Relaxed surfaces of RuMo4Si3 (I4/mcm)

Miller indices refer to the conventional cell with roughly a = 9.6 Å, c = 4.9 Å. A slab's termination, or an adsorbate's site, needn't be the most stable one. Unless it was free, the lattice is the bulk crystal's, which may come from another functional.

A (101) slab (24 Mo, 6 Ru and 18 Si atoms, net moment 3.3 μB), relaxed in r2SCAN with the first 16 atoms held:
48
Lattice="7.1801 0 0 0.8483 7.1298 0 0 0 27.0184" pbc="T T F"
Mo 7.136 2.794 11.674
Si 4.863 6.352 12.017
Mo 2.77 1.423 12.291
Si 0.424 0.377 12.413
Ru 4.438 3.942 12.413
Mo 7.136 5.301 12.535
Si 1.995 3.805 12.81
Mo 5.259 1.127 13.153
Mo 2.77 6.003 13.865
Si 6.034 3.325 14.208
Mo 0.892 1.829 14.483
Ru 3.59 3.188 14.605
Si 7.604 6.753 14.605
Mo 5.259 5.706 14.727
Si 3.166 0.778 15.002
Mo 0.892 4.335 15.345
Mo 1.574 4.226 7.72
Si 5.622 0.666 7.755
Si 2.071 1.769 7.805
Ru 6.405 5.444 7.927
Si 3.843 5.383 8.137
Mo 4.347 2.868 8.162
Mo 1.625 6.786 8.385
Mo 6.938 2.588 8.811
Mo 3.571 0.412 9.464
Si 7.634 4.834 9.953
Mo 2.539 3.342 10.064
Ru 5.196 4.77 10.084
Si 1.271 1.148 10.241
Mo 6.051 0.086 10.395
Si 4.859 2.327 10.655
Mo 2.577 5.842 10.998
Mo 5.452 1.288 16.02
Si 3.169 4.803 16.364
Mo 1.978 7.044 16.624
Si 6.757 5.982 16.778
Ru 2.833 2.36 16.934
Mo 5.49 3.788 16.954
Si 0.394 2.296 17.065
Mo 4.457 6.718 17.554
Mo 1.091 4.542 18.208
Mo 6.403 0.344 18.633
Si 4.186 1.746 18.882
Mo 3.682 4.262 18.856
Ru 1.623 1.686 19.092
Si 5.957 5.361 19.213
Mo 6.454 2.904 19.298
Si 2.406 6.464 19.264

A (211) slab (32 Mo, 8 Ru and 24 Si atoms, net moment 4.3 μB), relaxed in r2SCAN with the first 22 atoms held:
64
Lattice="7.1801 0 0 -2.545 9.6854 0 0 0 27.3488" pbc="T T F"
Mo -0.624 9.529 11.619
Mo 3.743 8.027 11.689
Mo 1.073 2.83 11.868
Mo 4.41 0.497 12.254
Mo -0.804 4.986 12.433
Mo 3.562 3.484 12.503
Si 5.908 2.496 12.868
Ru 1.045 7.338 12.868
Si -1.399 7.64 13.16
Si 1.469 5.009 13.605
Mo 3.743 6.181 13.592
Si 2.318 1.646 13.744
Mo 0.044 0.474 13.757
Si 2.641 8.701 14.189
Si 5.059 4.16 14.481
Ru 0.197 9.002 14.481
Mo 0.225 3.171 14.846
Mo 4.591 1.669 14.916
Mo -0.624 6.158 15.095
Mo 2.714 3.825 15.48
Mo 1.865 6.812 15.73
Mo 4.679 8.314 15.66
Si 3.062 4.92 7.408
Mo 0.822 3.725 7.616
Si 5.92 2.223 7.792
Si -1.204 7.211 7.96
Ru 3.592 1.866 8.082
Mo 5.384 4.787 8.466
Mo 1.014 6.155 8.556
Mo 0.168 9.273 8.754
Mo 3.549 6.888 9.11
Mo 0.833 1.734 9.22
Mo 5.263 0.222 9.402
Si -2.173 8.9 9.424
Ru 2.799 3.862 9.566
Si 0.266 4.308 10.015
Si 3.143 1.684 10.435
Mo 5.413 2.89 10.36
Si 1.472 7.953 10.469
Mo -0.87 6.87 10.584
Si 4.319 5.328 10.916
Ru 1.893 5.613 11.223
Si 6.776 0.825 11.26
Ru 1.894 1.042 16.125
Si 4.19 5.83 16.088
Si 6.648 1.328 16.433
Mo 2.112 9.471 16.764
Si 0.644 4.972 16.914
Si -0.231 8.387 16.88
Mo 5.553 3.765 16.989
Si 3.521 2.347 17.334
Ru 0.988 2.794 17.783
Mo -1.476 6.433 17.947
Si 3.415 7.441 17.924
Mo 2.954 4.922 18.128
Mo -2.308 9.452 18.238
Mo 1.074 7.068 18.595
Mo 2.773 0.5 18.793
Mo 5.583 1.868 18.882
Ru 0.194 4.789 19.266
Si 2.446 9.129 19.389
Si 5.047 4.432 19.557
Mo 2.965 2.93 19.733
Si 0.725 1.735 19.94

A (001) slab (40 Mo, 10 Ru and 30 Si atoms, net moment 8.2 μB), relaxed in r2SCAN with the first 32 atoms held:
80
Lattice="9.5355 0 0 0 9.5355 0 0 0 25.6862" pbc="T T F"
Mo 7.417 0.775 10.992
Si 3.247 1.521 10.992
Mo 0.775 2.119 10.992
Mo 5.542 2.649 10.992
Si 8.015 3.247 10.992
Mo 2.649 3.993 10.992
Mo 6.886 5.542 10.992
Si 1.521 6.289 10.992
Mo 3.993 6.886 10.992
Mo 8.761 7.417 10.992
Si 6.289 8.015 10.992
Mo 2.119 8.761 10.992
Si 0 0 12.226
Ru 4.768 0 12.226
Ru 0 4.768 12.226
Si 4.768 4.768 12.226
Mo 2.119 0.775 13.46
Si 6.289 1.521 13.46
Mo 8.761 2.119 13.46
Mo 3.993 2.649 13.46
Si 1.521 3.247 13.46
Mo 6.886 3.993 13.46
Mo 2.649 5.542 13.46
Si 8.015 6.289 13.46
Mo 5.542 6.886 13.46
Mo 0.775 7.417 13.46
Si 3.247 8.015 13.46
Mo 7.417 8.761 13.46
Si 0 0 14.694
Ru 4.768 0 14.694
Ru 0 4.768 14.694
Si 4.768 4.768 14.694
Ru 4.768 0 7.269
Ru 0 4.768 7.269
Si 0 0 7.384
Si 4.768 4.768 7.384
Si 6.323 1.555 8.467
Si 1.555 3.212 8.467
Si 7.98 6.323 8.467
Si 3.212 7.98 8.467
Mo 2.116 0.733 8.626
Mo 8.803 2.116 8.626
Mo 4.035 2.652 8.626
Mo 6.883 4.035 8.626
Mo 2.652 5.501 8.626
Mo 5.501 6.883 8.626
Mo 0.733 7.42 8.626
Mo 7.42 8.803 8.626
Ru 4.768 0 9.674
Ru 0 4.768 9.674
Si 0 0 9.791
Si 4.768 4.768 9.791
Mo 7.41 0.793 15.862
Si 3.281 1.487 15.864
Mo 0.793 2.126 15.862
Mo 5.561 2.642 15.862
Si 8.049 3.281 15.864
Mo 2.642 3.975 15.862
Mo 6.893 5.561 15.862
Si 1.487 6.254 15.864
Mo 3.975 6.893 15.862
Mo 8.743 7.41 15.862
Si 6.254 8.049 15.864
Mo 2.126 8.743 15.862
Si 0 0 17.23
Si 4.768 4.768 17.23
Ru 4.768 0 17.423
Ru 0 4.768 17.423
Mo 2.166 0.771 18.102
Mo 8.764 2.166 18.102
Mo 3.996 2.602 18.102
Mo 6.934 3.996 18.102
Mo 2.602 5.539 18.102
Mo 5.539 6.934 18.102
Mo 0.771 7.37 18.102
Mo 7.37 8.764 18.102
Si 6.32 1.552 18.392
Si 1.552 3.216 18.392
Si 7.984 6.32 18.392
Si 3.216 7.984 18.392

A (321) slab (40 Mo, 10 Ru and 30 Si atoms, net moment 4.6 μB), relaxed in r2SCAN with the first 30 atoms held:
80
Lattice="7.1801 0 0 2.9384 13.4071 0 0 0 25.2914" pbc="T T F"
Mo 5.439 2.75 10.713
Si 4.337 5.339 10.686
Mo 3.743 8.089 10.753
Mo 9.046 10.318 10.782
Ru 1.893 5.702 10.897
Si 3.363 12.406 10.897
Si 3.166 1.615 11.008
Si 6.953 11.792 11.952
Si 6.756 1.002 12.063
Ru 8.225 7.705 12.063
Mo 1.073 3.089 12.178
Mo 6.376 5.318 12.207
Mo 4.679 10.657 12.247
Si 5.781 8.068 12.274
Mo 3.562 3.877 12.636
Mo 1.921 0.13 12.655
Mo 3.743 6.756 13.044
Si 2.641 9.346 13.017
Mo 4.41 0.917 13.113
Mo 9.226 12.096 13.084
Si 5.908 3.005 13.228
Ru 7.377 9.708 13.228
Si 1.469 5.622 13.339
Si 2.318 2.391 14.283
Si 5.059 5.008 14.394
Ru 6.528 11.712 14.394
Mo 6.556 7.095 14.509
Mo 4.679 9.324 14.538
Mo 7.224 1.257 14.578
Si 4.085 12.074 14.605
Si 5.941 6.299 7.356
Si 1.979 0.061 7.527
Si 3.047 3.991 7.48
Mo 7.48 8.364 7.668
Ru 7.473 12.786 7.67
Mo 0.926 2.58 7.804
Mo 5.497 10.91 7.777
Si 5.932 1.433 8.192
Mo 8.2 5.514 8.159
Si 5.057 8.425 8.22
Mo 2.708 9.264 8.201
Ru 3.586 1.597 8.442
Mo 2.814 12.272 8.427
Mo 5.424 4.097 8.453
Mo 3.581 6.363 8.509
Si 7.899 10.736 8.565
Si 8.653 7.703 9.66
Ru 2.793 3.584 9.848
Si 4.202 10.403 9.759
Mo 5.699 12.516 9.847
Mo 0.894 1.342 9.854
Mo 6.297 6.722 9.947
Si 7.483 4.05 9.972
Mo 6.537 9.527 10.301
Mo 8.23 13.342 10.289
Mo 7.372 4.072 15.003
Mo 1.885 7.887 14.991
Mo 9.305 10.691 15.344
Si 8.119 13.364 15.319
Ru 2.69 0.422 15.444
Mo 4.59 2.664 15.437
Mo 2.723 4.898 15.444
Si 4.22 7.011 15.533
Si 6.948 9.71 15.632
Si 7.703 6.678 16.726
Ru 1.897 2.41 16.849
Mo 4.841 11.051 16.782
Mo 2.998 13.316 16.839
Mo 5.608 5.141 16.864
Si 6.731 2.574 17.099
Mo 5.714 8.149 17.091
Si 3.365 8.988 17.071
Mo 7.402 11.9 17.132
Mo 4.558 1.426 17.487
Mo 2.924 6.504 17.515
Ru 8.129 4.628 17.622
Mo 8.121 9.05 17.623
Si 2.436 0.016 17.811
Si 3.504 3.945 17.765
Si 2.481 11.114 17.936

A (111) slab (48 Mo, 12 Ru and 36 Si atoms, net moment 1.7 μB), relaxed in r2SCAN with the first 36 atoms held:
96
Lattice="10.7373 0 0 -2.2692 10.4948 0 0 0 25.9673" pbc="T T F"
Si 7.854 0.758 10.712
Si 2.884 7.906 10.712
Mo 7.25 5.443 11.273
Mo 8.915 7.506 11.273
Si 4.018 1.09 11.433
Mo 10.049 1.776 11.494
Mo 2.353 5.545 11.494
Ru -0.567 4.79 11.707
Si 4.801 4.79 11.707
Si -1.702 10.037 11.707
Ru 3.667 10.037 11.707
Mo 6.057 2.556 11.92
Mo 0.747 9.282 11.92
Si 1.351 3.242 11.982
Mo 4.922 7.321 12.142
Mo 6.587 9.384 12.142
Si 8.252 3.574 12.703
Si 0.216 6.921 12.703
Mo 1.881 1.111 13.264
Mo 3.546 3.174 13.264
Si 7.118 7.253 13.424
Mo 7.721 1.213 13.486
Mo 2.411 7.939 13.486
Ru 4.801 0.458 13.699
Si 10.17 0.458 13.699
Si 3.667 5.705 13.699
Ru 9.035 5.705 13.699
Mo 6.116 4.95 13.912
Mo -1.581 8.719 13.912
Si 4.45 9.405 13.973
Mo -0.447 2.989 14.133
Mo 1.218 5.052 14.133
Si 5.585 2.589 14.694
Si 0.614 9.737 14.694
Mo 4.981 7.274 15.256
Mo 6.646 9.337 15.256
Si 6.941 2.927 7.473
Si 0.571 8.339 7.473
Si 4.103 9.685 7.527
Ru 1.964 2.748 7.749
Mo 9.246 3.782 7.678
Mo 0.222 5.905 7.678
Mo 4.564 3.742 7.826
Ru 6.462 7.781 7.775
Mo -0.728 10.491 7.826
Si 3.716 1.333 7.891
Mo 8.188 0.802 8.129
Mo 2.911 7.569 8.129
Mo 7.035 5.408 8.236
Mo 8.903 7.723 8.236
Si -0.211 1.797 8.488
Si 2.433 5.074 8.488
Mo 5.819 1.33 9.247
Mo 1.895 9.773 9.247
Mo 4.58 6.093 9.498
Mo 7.715 9.978 9.498
Ru 0.598 3.85 9.637
Si 9.279 5.508 9.557
Ru 4.904 9.039 9.665
Si 5.942 3.838 9.783
Si -0.53 9.124 9.783
Mo 8.36 3.15 9.966
Mo 0.653 6.906 9.966
Si 6.714 7.578 10.069
Mo 1.777 1.191 10.172
Mo 3.445 3.259 10.172
Mo 7.786 3.595 15.44
Mo 0.096 7.373 15.44
Si 1.706 2.955 15.524
Si 9.009 1.381 15.684
Ru 3.534 1.48 15.698
Si 2.518 6.645 15.684
Ru 7.814 6.691 15.741
Mo 0.776 0.534 15.858
Mo 3.876 4.376 15.858
Si -0.889 5.049 15.857
Mo 6.569 0.754 16.156
Mo 2.616 9.163 16.156
Si 6.013 5.465 16.838
Si 8.631 8.71 16.838
Mo -0.424 2.899 17.171
Mo 1.311 5.049 17.171
Mo 5.465 3.006 17.359
Si 4.738 9.173 17.43
Mo 0.181 9.765 17.359
Mo 9.203 0.01 17.701
Mo 8.176 4.657 17.726
Mo 3.9 6.745 17.701
Mo -0.859 6.766 17.726
Ru 6.471 7.774 17.694
Si 4.396 0.785 17.799
Ru 2.358 2.429 17.842
Si 7.881 2.194 17.887
Si 1.486 7.575 17.887
Si 0.669 0.944 18.475
Si 3.453 4.394 18.475

A (112) slab (40 Mo, 10 Ru and 30 Si atoms), relaxed in r2SCAN with the first 28 atoms held:
80
Lattice="7.1801 0 0 0 13.4852 0 0 0 26.1683" pbc="T T F"
Mo 5.259 0.95 11.222
Mo 5.259 5.792 11.222
Si 6.034 3.371 11.506
Mo 6.288 8.789 11.599
Mo 6.288 11.439 11.599
Ru 3.59 3.371 11.925
Ru 3.59 10.114 11.925
Mo 0.892 2.046 12.252
Mo 0.892 4.697 12.252
Si 1.146 10.114 12.345
Mo 1.921 7.693 12.629
Mo 1.921 12.535 12.629
Si 6.756 0 13.084
Si 3.166 1.221 13.084
Si 3.166 5.522 13.084
Si 6.756 6.743 13.084
Mo 4.41 7.693 13.54
Mo 4.41 12.535 13.54
Si 5.186 10.114 13.823
Mo 5.439 2.046 13.916
Mo 5.439 4.697 13.916
Ru 2.742 3.371 14.243
Ru 2.742 10.114 14.243
Mo 0.044 8.789 14.57
Mo 0.044 11.439 14.57
Si 0.298 3.371 14.663
Mo 1.073 0.95 14.946
Mo 1.073 5.792 14.946
Ru 4.118 3.371 6.834
Si 2.713 10.114 7.837
Mo 2.572 1.946 7.984
Mo 2.572 4.796 7.984
Si 1.059 6.771 8.29
Mo 3.417 7.708 8.276
Mo 3.417 12.52 8.276
Si 1.059 13.457 8.29
Si 4.882 1.216 8.416
Si 4.882 5.526 8.416
Mo 6.007 7.671 9.103
Mo 6.007 12.556 9.103
Si 6.814 10.114 9.303
Mo 7.156 2.035 9.395
Ru 4.616 3.371 9.44
Mo 7.156 4.708 9.395
Ru 4.493 10.114 9.367
Mo 1.69 8.78 9.928
Mo 1.69 11.447 9.928
Si 2.054 3.371 10.073
Mo 2.756 0.923 10.397
Mo 2.756 5.819 10.397
Si 0.429 0.002 10.77
Si 0.429 6.741 10.77
Si 3.998 8.01 10.813
Si 3.998 12.218 10.813
Si 5.903 0.002 15.399
Si 5.903 6.741 15.399
Si 2.334 8.01 15.355
Si 2.334 12.218 15.355
Mo 3.576 0.923 15.771
Mo 3.576 5.819 15.771
Si 4.277 3.371 16.095
Mo 4.641 8.78 16.241
Mo 4.641 11.447 16.241
Ru 1.716 3.371 16.728
Mo 6.356 2.035 16.773
Mo 6.356 4.708 16.773
Ru 1.839 10.114 16.801
Si 6.698 10.114 16.865
Mo 0.325 7.671 17.065
Mo 0.325 12.556 17.065
Si 1.45 1.216 17.753
Si 1.45 5.526 17.753
Si 5.273 6.771 17.878
Mo 2.915 7.708 17.892
Mo 2.915 12.52 17.892
Si 5.273 13.457 17.878
Mo 3.76 1.946 18.184
Mo 3.76 4.796 18.184
Si 3.618 10.114 18.332
Ru 2.214 3.371 19.334

A (411) slab (40 Mo, 10 Ru and 30 Si atoms, net moment 4.5 μB), relaxed in r2SCAN with the first 24 atoms held:
80
Lattice="10.0142 0 0 0.8903 10.7004 0 0 0 24.2448" pbc="T T F"
Si 8.635 7.996 10.452
Ru 1.358 4.705 10.552
Si 1.803 10.055 10.552
Mo 5.917 8.695 10.672
Mo 4.987 2.005 11.478
Si 9.102 0.645 11.599
Ru 9.547 5.995 11.599
Si 2.27 2.705 11.698
Mo 7.702 10.217 11.907
Mo 7.004 4.415 12.024
Si 1.893 6.585 12.077
Mo 3.355 8.666 12.06
Mo 3.9 4.615 12.185
Si 5.362 6.696 12.168
Mo 10.265 8.866 12.221
Mo 9.567 3.064 12.338
Si 4.985 10.576 12.547
Si 7.277 1.935 12.646
Ru 7.722 7.286 12.646
Mo 1.378 0.576 12.766
Mo 1.338 4.586 13.573
Si 5.452 3.226 13.693
Ru 5.897 8.576 13.693
Si 8.635 5.285 13.792
Si 7.195 6.04 7.37
Ru 6.935 0.314 7.632
Mo 2.748 7.658 7.584
Si 10.264 8.439 7.565
Si 9.068 1.433 7.732
Si 2.815 1.586 7.91
Mo 0.694 3.272 8.042
Mo 4.852 5.084 7.978
Mo 5.074 10.018 7.999
Mo 7.487 3.593 8.097
Si 5.32 7.499 8.098
Mo 1.978 10.361 8.131
Mo 7.636 8.505 8.193
Si 2.172 5.355 8.334
Ru 5.236 2.056 8.414
Mo 9.506 6.149 8.58
Mo 9.526 10.158 9.386
Ru 3.231 3.324 9.537
Si 3.637 8.778 9.525
Si 5.862 0.137 9.693
Mo 1.328 7.64 9.781
Mo 0.616 1.877 9.932
Si 5.583 3.926 9.974
Si 9.001 4.163 10.037
Mo 6.903 6.092 9.959
Mo 7.59 2.083 10.092
Mo 3.885 6.287 10.137
Mo 3.186 0.505 10.263
Mo 3.178 2.076 13.982
Mo 3.369 6.995 14.108
Mo 8.789 0.498 14.153
Si 8.268 9.118 14.207
Mo 5.749 0.704 14.313
Mo 10.366 7.189 14.286
Si 1.672 9.355 14.271
Mo 5.927 5.641 14.464
Si 0.503 2.444 14.552
Si 3.618 4.503 14.72
Ru 4.024 9.957 14.708
Mo 7.743 3.123 14.858
Mo 7.763 7.132 15.665
Ru 1.128 0.525 15.831
Si 5.083 7.926 15.911
Mo 5.277 2.92 16.114
Mo 9.633 4.776 16.052
Si 1.935 5.782 16.147
Mo 9.782 9.688 16.148
Mo 2.181 3.263 16.246
Mo 6.561 10.009 16.202
Si 3.55 0.995 16.335
Mo 2.402 8.197 16.267
Si 7.311 1.148 16.513
Ru 9.444 2.266 16.613
Si 7.005 4.842 16.68
Mo 4.507 5.623 16.66
Si 10.074 7.241 16.875
